Relaxed structures: Pm-3m LaAlO3(110) on P-3m1 Ag2BaS2(0001)

4 cells of LaAlO3(110) on 5 of Ag2BaS2(0001), with [001] along [1-100]; the film is strained by +1.9% and −0.1% in the plane and −0.1% along its normal. The learned potential PET-MAD placed the film on the substrate, for up to three pairs of terminations. DFT then relaxed up to 6 Å on each side of the interface, with the rest of the substrate held and the rest of the film rigid, and the same atoms of each slab alone.

The interface (40 Ag, 28 Al, 20 Ba, 28 La, 84 O and 40 S atoms), relaxed in r2SCAN+rVV10:
240
Lattice="0 7.5389 0 -10.8815 -3.7695 0 0 0 60.48" pbc="T T F"
Ag -8.704 -2.514 6.972
Ag -10.88 1.256 6.972
Ag -6.527 1.256 6.972
Ag -2.175 1.256 6.972
Ag -4.351 5.025 6.972
S -10.88 -1.257 7.445
S -6.527 -1.257 7.445
S -8.704 2.513 7.445
S -4.351 2.513 7.445
S -2.175 6.282 7.445
Ba -10.879 -3.769 9.374
Ba -8.703 0 9.374
Ba -4.35 0 9.374
Ba -6.527 3.77 9.374
Ba -2.174 3.77 9.374
S -8.703 -2.514 11.217
S -10.879 1.255 11.217
S -6.526 1.255 11.217
S -2.174 1.255 11.217
S -4.35 5.025 11.217
Ag -6.529 -1.256 12.101
Ag -8.705 2.513 12.101
Ag -4.353 2.513 12.101
Ag 0 2.513 12.101
Ag -2.176 6.282 12.101
Ag -8.705 -2.513 13.881
Ag -6.529 1.257 13.881
Ag -2.176 1.256 13.881
Ag -4.353 5.026 13.881
Ag 0 5.026 13.881
S -6.529 -1.256 14.749
S -8.705 2.513 14.749
S -4.353 2.513 14.749
S 0 2.513 14.749
S -2.176 6.282 14.749
Ba -8.705 0 16.592
Ba -4.353 0 16.592
Ba 0 0 16.592
Ba -6.529 3.769 16.592
Ba -2.176 3.769 16.592
S -8.705 -2.513 18.436
S -6.529 1.257 18.436
S -2.176 1.256 18.436
S -4.353 5.026 18.436
S 0 5.026 18.436
Ag -6.529 -1.256 19.304
Ag -8.705 2.513 19.304
Ag -4.353 2.513 19.304
Ag 0 2.513 19.304
Ag -2.176 6.282 19.304
Ag -8.705 -2.513 21.084
Ag -6.529 1.257 21.084
Ag -2.176 1.256 21.084
Ag -4.353 5.026 21.084
Ag 0 5.026 21.084
S -6.529 -1.256 21.952
S -8.705 2.513 21.952
S -4.353 2.513 21.952
S 0 2.513 21.952
S -2.176 6.282 21.952
Ba -8.705 0 23.795
Ba -4.353 0 23.795
Ba 0 0 23.795
Ba -6.529 3.769 23.795
Ba -2.176 3.769 23.795
S -8.705 -2.513 25.639
S -6.529 1.257 25.639
S -2.176 1.256 25.639
S -4.353 5.026 25.639
S 0 5.026 25.639
Ag -6.529 -1.256 26.507
Ag -8.705 2.513 26.507
Ag -4.353 2.513 26.507
Ag 0 2.513 26.507
Ag -2.176 6.282 26.507
Ag -8.705 -2.513 28.287
Ag -6.529 1.257 28.287
Ag -2.176 1.256 28.287
Ag -4.353 5.026 28.287
Ag 0 5.026 28.287
S -8.72 2.508 29.134
S -4.332 2.506 29.13
S -10.866 -1.253 29.157
S -6.522 -1.24 29.186
S -2.184 6.29 29.168
Ba -6.52 3.714 30.941
Ba -8.722 0.033 31.017
Ba -0.008 0.01 31.004
Ba -4.33 0.051 31.018
Ba -2.157 3.756 31.009
S -4.379 5.017 32.696
S -8.601 -2.527 32.761
S -0.108 5.032 32.949
S -2.047 1.306 33.051
S -6.565 1.238 33.186
Ag -6.454 -1.282 33.402
Ag -8.835 2.53 33.359
Ag -4.407 2.545 33.496
Ag -2.264 6.285 33.505
Ag -10.653 -1.247 33.665
O -3.45 -0.809 35.512
O -8.996 -0.721 35.482
O -3.511 3.07 35.539
O -8.927 2.984 35.574
La -2.4 1.134 36.233
La -7.812 1.1 36.334
O -10.675 -2.644 36.39
O -5.33 4.909 36.425
La -7.913 -2.629 36.452
O -5.132 1.123 36.5
Al -4.951 -0.776 36.588
Al -10.423 -0.744 36.62
O -10.689 1.14 36.572
Al -10.42 3.015 36.629
Al -4.978 3.04 36.623
La -2.415 4.891 36.556
O -6.574 -0.716 37.649
O -6.583 2.979 37.642
O -1.139 2.956 37.665
O -1.146 6.849 37.663
O -9.326 -0.815 38.038
O -3.893 -0.84 38.041
O -9.351 3.09 38.07
O -3.905 3.105 38.062
La -10.625 -2.633 39.207
O -7.758 -2.635 39.176
Al -7.848 -0.746 39.171
Al -2.409 -0.743 39.172
La -10.556 1.136 39.225
O -7.857 1.133 39.157
La -5.135 1.128 39.18
O -2.438 1.134 39.199
Al -7.849 3.013 39.17
Al -2.413 3.009 39.184
La -5.166 4.909 39.234
O -2.299 4.901 39.169
O -6.417 2.993 40.445
O -6.423 -0.726 40.451
O -0.981 3.006 40.456
O -0.979 6.801 40.453
O -9.129 -0.754 40.594
O -3.69 -0.777 40.594
O -9.119 3.02 40.606
O -3.683 3.045 40.606
O -10.563 -2.635 41.859
La -7.843 -2.635 41.859
Al -10.563 -0.751 41.859
Al -5.123 -0.751 41.859
O -10.563 1.134 41.859
La -7.843 1.134 41.859
O -5.123 1.134 41.859
La -2.402 1.134 41.859
Al -10.563 3.019 41.859
Al -5.123 3.019 41.859
O -5.123 4.904 41.859
La -2.402 4.904 41.859
O -9.203 -0.751 43.192
O -6.483 -0.751 43.192
O -3.762 -0.751 43.192
O -9.203 3.019 43.192
O -6.483 3.019 43.192
O -3.762 3.019 43.192
O -1.042 3.019 43.192
O -1.042 6.788 43.192
La -10.563 -2.635 44.524
O -7.843 -2.635 44.524
Al -7.843 -0.751 44.524
Al -2.402 -0.751 44.524
La -10.563 1.134 44.524
O -7.843 1.134 44.524
La -5.123 1.134 44.524
O -2.402 1.134 44.524
Al -7.843 3.019 44.524
Al -2.402 3.019 44.524
La -5.123 4.904 44.524
O -2.402 4.904 44.524
O -9.203 -0.751 45.857
O -6.483 -0.751 45.857
O -3.762 -0.751 45.857
O -9.203 3.019 45.857
O -6.483 3.019 45.857
O -3.762 3.019 45.857
O -1.042 3.019 45.857
O -1.042 6.788 45.857
O -10.563 -2.635 47.19
La -7.843 -2.635 47.19
Al -10.563 -0.751 47.19
Al -5.123 -0.751 47.19
O -10.563 1.134 47.19
La -7.843 1.134 47.19
O -5.123 1.134 47.19
La -2.402 1.134 47.19
Al -10.563 3.019 47.19
Al -5.123 3.019 47.19
O -5.123 4.904 47.19
La -2.402 4.904 47.19
O -9.136 -0.752 48.449
O -3.695 -0.752 48.449
O -9.136 3.017 48.449
O -3.695 3.017 48.449
O -6.432 -0.751 48.573
O -6.432 3.018 48.573
O -0.991 3.018 48.573
O -0.991 6.788 48.573
La -10.597 -2.632 49.838
La -10.597 1.137 49.838
La -5.156 1.137 49.838
La -5.156 4.907 49.838
O -7.814 -2.637 49.861
Al -7.841 -0.752 49.856
Al -2.4 -0.752 49.856
O -7.814 1.133 49.861
O -2.373 1.133 49.861
Al -7.841 3.018 49.856
Al -2.4 3.018 49.856
O -2.373 4.902 49.861
O -9.313 -0.752 51.005
O -3.872 -0.752 51.005
O -9.313 3.017 51.005
O -3.872 3.017 51.005
O -6.53 -0.752 51.335
O -6.53 3.018 51.335
O -1.089 3.018 51.335
O -1.089 6.787 51.335
Al -10.384 -0.748 52.463
Al -4.943 -0.749 52.463
Al -10.384 3.021 52.463
Al -4.943 3.021 52.463
O -10.687 -2.633 52.625
La -7.899 -2.632 52.561
O -10.687 1.136 52.625
La -7.899 1.137 52.561
O -5.246 1.136 52.625
La -2.458 1.137 52.561
O -5.246 4.905 52.625
La -2.458 4.907 52.561
O -8.868 -0.751 53.521
O -3.427 -0.751 53.521
O -8.868 3.018 53.521
O -3.427 3.018 53.521

The strained slab of Pm-3m LaAlO3(110) alone (28 Al, 28 La and 84 O atoms), relaxed in r2SCAN+rVV10:
140
Lattice="0 7.5389 0 -10.8815 -3.7695 0 0 0 32" pbc="T T F"
O -8.865 -0.745 7
O -3.424 -0.745 7
O -8.864 3.025 7
O -3.424 3.025 7
O -10.673 -2.63 7.904
La -7.874 -2.629 7.934
O -10.671 1.14 7.905
La -7.876 1.14 7.934
O -5.229 1.14 7.906
La -2.434 1.14 7.934
O -5.233 4.91 7.902
La -2.434 4.91 7.935
Al -10.368 -0.745 8.057
Al -4.927 -0.745 8.057
Al -10.367 3.025 8.057
Al -4.927 3.025 8.057
O -6.524 -0.745 9.167
O -6.524 3.024 9.167
O -1.083 3.025 9.167
O -1.083 6.794 9.166
O -9.307 -0.745 9.516
O -3.866 -0.747 9.517
O -9.307 3.025 9.517
O -3.866 3.028 9.516
O -7.797 -2.629 10.649
O -7.798 1.14 10.648
O -2.359 1.14 10.647
La -10.585 -2.629 10.677
Al -7.831 -0.745 10.66
Al -2.39 -0.745 10.66
La -10.587 1.14 10.675
La -5.145 1.14 10.675
Al -7.831 3.025 10.66
Al -2.39 3.025 10.66
La -5.145 4.91 10.677
O -2.355 4.91 10.65
O -6.413 -0.744 11.937
O -6.413 3.024 11.937
O -0.972 3.023 11.937
O -0.972 6.796 11.937
O -9.117 -0.745 12.072
O -3.676 -0.745 12.072
O -9.117 3.025 12.072
O -3.676 3.025 12.072
O -10.551 -2.63 13.335
La -7.831 -2.63 13.335
Al -10.551 -0.745 13.335
Al -5.111 -0.745 13.335
O -10.551 1.14 13.335
La -7.831 1.14 13.335
O -5.111 1.14 13.335
La -2.39 1.14 13.335
Al -10.551 3.025 13.335
Al -5.111 3.025 13.335
O -5.111 4.91 13.335
La -2.39 4.91 13.335
O -9.191 -0.745 14.668
O -6.471 -0.745 14.668
O -3.75 -0.745 14.668
O -9.191 3.025 14.668
O -6.471 3.025 14.668
O -3.75 3.025 14.668
O -1.03 3.025 14.668
O -1.03 6.794 14.668
La -10.551 -2.63 16.001
O -7.831 -2.63 16.001
Al -7.831 -0.745 16.001
Al -2.39 -0.745 16.001
La -10.551 1.14 16.001
O -7.831 1.14 16.001
La -5.111 1.14 16.001
O -2.39 1.14 16.001
Al -7.831 3.025 16.001
Al -2.39 3.025 16.001
La -5.111 4.91 16.001
O -2.39 4.91 16.001
O -9.191 -0.745 17.333
O -6.471 -0.745 17.333
O -3.75 -0.745 17.333
O -9.191 3.025 17.333
O -6.471 3.025 17.333
O -3.75 3.025 17.333
O -1.03 3.025 17.333
O -1.03 6.794 17.333
O -10.551 -2.63 18.666
La -7.831 -2.63 18.666
Al -10.551 -0.745 18.666
Al -5.111 -0.745 18.666
O -10.551 1.14 18.666
La -7.831 1.14 18.666
O -5.111 1.14 18.666
La -2.39 1.14 18.666
Al -10.551 3.025 18.666
Al -5.111 3.025 18.666
O -5.111 4.91 18.666
La -2.39 4.91 18.666
O -9.124 -0.746 19.925
O -3.683 -0.746 19.925
O -9.124 3.023 19.925
O -3.683 3.023 19.925
O -6.42 -0.745 20.049
O -6.42 3.024 20.049
O -0.979 3.024 20.049
O -0.979 6.794 20.049
La -10.585 -2.626 21.314
O -7.802 -2.631 21.337
Al -7.829 -0.746 21.332
Al -2.388 -0.746 21.332
La -10.585 1.143 21.314
O -7.802 1.139 21.337
La -5.144 1.143 21.314
O -2.361 1.139 21.337
Al -7.829 3.024 21.332
Al -2.388 3.024 21.332
La -5.144 4.913 21.314
O -2.361 4.908 21.337
O -9.301 -0.746 22.482
O -3.86 -0.746 22.482
O -9.301 3.023 22.482
O -3.86 3.023 22.482
O -6.518 -0.746 22.811
O -6.518 3.024 22.811
O -1.077 3.024 22.811
O -1.077 6.793 22.811
Al -10.372 -0.743 23.94
Al -4.931 -0.743 23.94
Al -10.372 3.027 23.94
Al -4.931 3.027 23.94
La -7.887 -2.626 24.037
La -7.887 1.143 24.037
La -2.446 1.143 24.037
La -2.446 4.913 24.037
O -10.675 -2.628 24.101
O -10.675 1.142 24.101
O -5.234 1.142 24.101
O -5.234 4.911 24.101
O -8.856 -0.745 24.997
O -3.415 -0.745 24.997
O -8.856 3.024 24.997
O -3.415 3.024 24.997
